Relaxed structures: F-43m LiZnP(110) on P42/mnm GeO2(110)

3 cells of LiZnP(110) on 4 of GeO2(110), with [001] along [001]; the film is strained by +3.1% and +1.1% in the plane and −0.6% along its normal. The learned potential PET-MAD placed the film on the substrate, for up to three pairs of terminations. DFT then relaxed up to 6 Å on each side of the interface, with the rest of the substrate held and the rest of the film rigid, and the same atoms of each slab alone.

The interface (48 Ge, 33 Li, 96 O, 33 P and 33 Zn atoms), relaxed in r2SCAN+rVV10:
243
Lattice="5.7505 0 0 0 12.4438 0 0 0 53.76" pbc="T T F"
O 2.872 0.003 7.048
O 5.748 0.003 7.048
O 2.872 6.225 7.048
O 5.748 6.225 7.048
O 1.437 1.957 8.146
O 4.312 1.957 8.146
O 1.436 4.259 8.137
O 4.311 4.259 8.137
Ge 1.435 6.22 8.123
Ge 4.31 6.22 8.123
O 1.437 8.179 8.146
O 4.312 8.179 8.146
O 1.436 10.481 8.137
O 4.311 10.481 8.137
Ge 1.435 12.442 8.123
Ge 4.31 12.442 8.123
Ge 2.874 3.109 8.432
Ge 5.749 3.109 8.432
Ge 2.874 9.331 8.432
Ge 5.749 9.331 8.432
O 0 6.217 9.488
O 2.876 6.217 9.488
O 0 12.438 9.488
O 2.876 12.438 9.488
O 2.875 3.111 10.23
O 5.75 3.111 10.23
O 2.875 9.333 10.23
O 5.75 9.333 10.23
Ge 0 -0.001 11.36
Ge 2.875 -0.001 11.36
O 1.437 1.223 11.414
O 4.312 1.223 11.414
O 1.438 4.997 11.418
O 4.313 4.997 11.418
Ge 0 6.221 11.36
Ge 2.875 6.221 11.36
O 1.437 7.445 11.414
O 4.312 7.445 11.414
O 1.438 11.219 11.418
O 4.313 11.219 11.418
Ge 1.437 3.11 11.469
Ge 4.313 3.11 11.469
Ge 1.437 9.332 11.469
Ge 4.313 9.332 11.469
O 0 3.111 12.626
O 2.875 3.111 12.626
O 0 9.333 12.626
O 2.875 9.333 12.626
O 0 0 13.316
O 2.875 0 13.316
O 0 6.222 13.316
O 2.875 6.222 13.316
Ge 1.438 0 14.526
Ge 4.313 0 14.526
O 1.438 1.901 14.526
O 4.313 1.901 14.526
Ge 0 3.111 14.526
Ge 2.875 3.111 14.526
O 1.438 4.321 14.526
O 4.313 4.321 14.526
Ge 1.438 6.222 14.526
Ge 4.313 6.222 14.526
O 1.438 8.123 14.526
O 4.313 8.123 14.526
Ge 0 9.333 14.526
Ge 2.875 9.333 14.526
O 1.438 10.543 14.526
O 4.313 10.543 14.526
O 0 0 15.737
O 2.875 0 15.737
O 0 6.222 15.737
O 2.875 6.222 15.737
O 0 3.111 16.427
O 2.875 3.111 16.427
O 0 9.333 16.427
O 2.875 9.333 16.427
Ge 0 0 17.637
Ge 2.875 0 17.637
O 1.438 1.21 17.637
O 4.313 1.21 17.637
Ge 1.438 3.111 17.637
Ge 4.313 3.111 17.637
O 1.438 5.012 17.637
O 4.313 5.012 17.637
Ge 0 6.222 17.637
Ge 2.875 6.222 17.637
O 1.438 7.432 17.637
O 4.313 7.432 17.637
Ge 1.438 9.333 17.637
Ge 4.313 9.333 17.637
O 1.438 11.234 17.637
O 4.313 11.234 17.637
O 0 3.111 18.848
O 2.875 3.111 18.848
O 0 9.333 18.848
O 2.875 9.333 18.848
O 0 0 19.538
O 2.875 0 19.538
O 0 6.222 19.538
O 2.875 6.222 19.538
Ge 4.352 0.004 20.747
Ge 2.874 3.111 20.735
Ge 4.354 6.216 20.749
Ge 2.871 9.332 20.73
Ge 1.398 0.006 20.755
O 1.448 1.905 20.761
O 4.303 1.906 20.763
Ge 0.003 3.114 20.771
O 1.451 4.316 20.754
O 4.3 4.314 20.756
Ge 1.396 6.215 20.756
O 1.444 8.122 20.758
O 4.3 8.123 20.758
Ge 5.747 9.331 20.758
O 1.442 10.545 20.763
O 4.301 10.543 20.763
O 2.884 0.042 21.937
O 2.883 6.176 21.947
O 5.745 0.019 21.984
O 5.745 6.199 21.971
O 0.027 3.122 22.649
O 5.735 9.328 22.636
O 2.889 3.123 22.728
O 2.857 9.323 22.666
Ge 2.876 6.243 23.707
Ge 2.877 12.418 23.694
Ge 4.368 3.119 23.875
O 1.463 7.437 23.928
Ge 1.414 9.328 23.886
Ge 4.278 9.331 23.852
O 1.472 11.219 23.908
Ge 1.503 3.111 24.04
O 4.254 7.443 23.989
O 4.254 11.221 23.968
O 1.505 1.13 24.155
O 4.288 1.107 24.218
O 1.499 5.097 24.2
O 4.291 5.11 24.258
Ge 0.021 12.321 24.383
Ge 0.016 6.357 24.473
O 0.008 3.087 25.022
O 5.693 9.337 25.026
O 2.988 3.099 25.193
O 2.813 9.341 25.171
Li 4.048 1.785 26.267
Li 3.927 4.42 26.32
Li 4.419 9.36 26.514
P 0.251 7.059 26.809
P 0.252 11.675 26.769
Zn 1.562 9.38 26.86
Zn 1.177 1.211 27.549
P 0.031 3.15 27.508
Zn 1.167 5.083 27.585
Zn 4.449 7.193 28.776
P 3.084 9.365 28.783
Zn 4.452 11.53 28.761
Li 1.698 7.324 28.913
Li 1.688 11.407 28.899
P 3.037 1.07 28.991
P 3.04 5.208 28.999
Li 1.662 3.136 29.253
Zn 4.355 3.136 29.262
P 0.141 7.315 30.866
Zn 1.593 9.365 30.9
Li 4.452 9.363 30.886
P 0.141 11.408 30.863
Zn 1.569 1.014 30.977
Li 4.495 1.027 30.986
Li 4.498 5.247 30.99
Zn 1.565 5.259 30.98
P 0.13 3.136 31.111
P 3.012 1.063 32.957
Li 1.594 3.14 32.957
Zn 4.448 3.138 32.956
P 3.012 5.211 32.957
Li 1.594 7.287 32.957
Zn 4.448 7.286 32.956
P 3.012 9.359 32.957
Li 1.594 11.435 32.957
Zn 4.448 11.434 32.956
Zn 1.573 1.064 34.956
Li 4.469 1.066 34.957
P 0.137 3.137 34.957
Zn 1.573 5.212 34.956
Li 4.469 5.214 34.957
P 0.137 7.285 34.957
Zn 1.573 9.36 34.956
Li 4.469 9.361 34.957
P 0.137 11.433 34.957
P 3.012 1.063 36.956
Li 1.594 3.14 36.956
Zn 4.448 3.138 36.955
P 3.012 5.211 36.956
Li 1.594 7.287 36.956
Zn 4.448 7.286 36.955
P 3.012 9.359 36.956
Li 1.594 11.435 36.956
Zn 4.448 11.434 36.955
Zn 1.573 1.064 38.955
Li 4.469 1.066 38.956
P 0.137 3.137 38.956
Zn 1.573 5.212 38.955
Li 4.469 5.214 38.956
P 0.137 7.285 38.956
Zn 1.573 9.36 38.955
Li 4.469 9.361 38.956
P 0.137 11.433 38.956
P 3.012 1.063 40.955
Li 1.594 3.14 40.955
Zn 4.448 3.138 40.954
P 3.012 5.211 40.955
Li 1.594 7.287 40.955
Zn 4.448 7.286 40.954
P 3.012 9.359 40.955
Li 1.594 11.435 40.955
Zn 4.448 11.434 40.954
Zn 1.557 1.065 42.937
Li 4.468 1.067 42.943
P 0.129 3.14 42.928
Zn 1.557 5.213 42.937
Li 4.468 5.215 42.943
P 0.129 7.287 42.928
Zn 1.557 9.361 42.937
Li 4.468 9.363 42.943
P 0.129 11.435 42.928
Li 1.643 3.143 44.877
Li 1.643 7.291 44.877
Li 1.643 11.439 44.877
P 3.049 1.068 44.977
Zn 4.49 3.14 44.965
P 3.049 5.216 44.977
Zn 4.49 7.288 44.965
P 3.049 9.364 44.977
Zn 4.49 11.436 44.965
Zn 1.217 1.07 46.507
Zn 1.217 5.218 46.507
Zn 1.217 9.366 46.507
P 0.132 3.141 46.935
P 0.132 7.289 46.935
P 0.132 11.437 46.935
Li 4.406 1.069 47.124
Li 4.406 5.217 47.124
Li 4.406 9.365 47.124

The strained slab of F-43m LiZnP(110) alone (33 Li, 33 P and 33 Zn atoms), relaxed in r2SCAN+rVV10:
99
Lattice="5.7505 0 0 0 12.4438 0 0 0 33.6" pbc="T T F"
Li 4.418 1.043 6.591
Li 4.418 5.191 6.591
Li 4.418 9.339 6.591
P 0.159 3.116 6.801
P 0.159 7.264 6.801
P 0.159 11.412 6.801
Zn 1.235 1.042 7.262
Zn 1.235 5.19 7.262
Zn 1.235 9.338 7.262
P 3.071 1.042 8.781
Zn 4.519 3.116 8.771
P 3.071 5.19 8.781
Zn 4.519 7.264 8.771
P 3.071 9.338 8.781
Zn 4.519 11.412 8.771
Li 1.67 3.116 8.862
Li 1.67 7.264 8.862
Li 1.67 11.412 8.862
Zn 1.592 1.041 10.819
Li 4.498 1.041 10.804
P 0.16 3.115 10.823
Zn 1.592 5.189 10.819
Li 4.498 5.189 10.804
P 0.16 7.263 10.823
Zn 1.592 9.337 10.819
Li 4.498 9.337 10.804
P 0.16 11.411 10.823
P 3.042 1.039 12.803
Li 1.624 3.115 12.803
Zn 4.478 3.114 12.802
P 3.042 5.187 12.803
Li 1.624 7.263 12.803
Zn 4.478 7.262 12.802
P 3.042 9.335 12.803
Li 1.624 11.411 12.803
Zn 4.478 11.41 12.802
Zn 1.603 1.04 14.801
Li 4.5 1.042 14.802
P 0.167 3.113 14.802
Zn 1.603 5.188 14.801
Li 4.5 5.189 14.802
P 0.167 7.261 14.802
Zn 1.603 9.336 14.801
Li 4.5 9.337 14.802
P 0.167 11.409 14.802
P 3.042 1.039 16.802
Li 1.624 3.115 16.802
Zn 4.478 3.114 16.801
P 3.042 5.187 16.802
Li 1.624 7.263 16.802
Zn 4.478 7.262 16.801
P 3.042 9.335 16.802
Li 1.624 11.411 16.802
Zn 4.478 11.41 16.801
Zn 1.603 1.04 18.8
Li 4.5 1.042 18.801
P 0.167 3.113 18.801
Zn 1.603 5.188 18.8
Li 4.5 5.189 18.801
P 0.167 7.261 18.801
Zn 1.603 9.336 18.8
Li 4.5 9.337 18.801
P 0.167 11.409 18.801
P 3.042 1.039 20.8
Li 1.624 3.115 20.8
Zn 4.478 3.114 20.8
P 3.042 5.187 20.8
Li 1.624 7.263 20.8
Zn 4.478 7.262 20.8
P 3.042 9.335 20.8
Li 1.624 11.411 20.8
Zn 4.478 11.41 20.8
Zn 1.587 1.041 22.783
Li 4.498 1.043 22.789
P 0.16 3.115 22.774
Zn 1.587 5.189 22.783
Li 4.498 5.191 22.789
P 0.16 7.263 22.774
Zn 1.587 9.337 22.783
Li 4.498 9.339 22.789
P 0.16 11.411 22.774
Li 1.674 3.119 24.723
Li 1.674 7.267 24.723
Li 1.674 11.415 24.723
P 3.079 1.044 24.822
Zn 4.521 3.116 24.811
P 3.079 5.192 24.822
Zn 4.521 7.264 24.811
P 3.079 9.34 24.822
Zn 4.521 11.412 24.811
Zn 1.247 1.046 26.352
Zn 1.247 5.194 26.352
Zn 1.247 9.342 26.352
P 0.162 3.117 26.78
P 0.162 7.265 26.78
P 0.162 11.413 26.78
Li 4.437 1.045 26.97
Li 4.437 5.193 26.97
Li 4.437 9.341 26.97
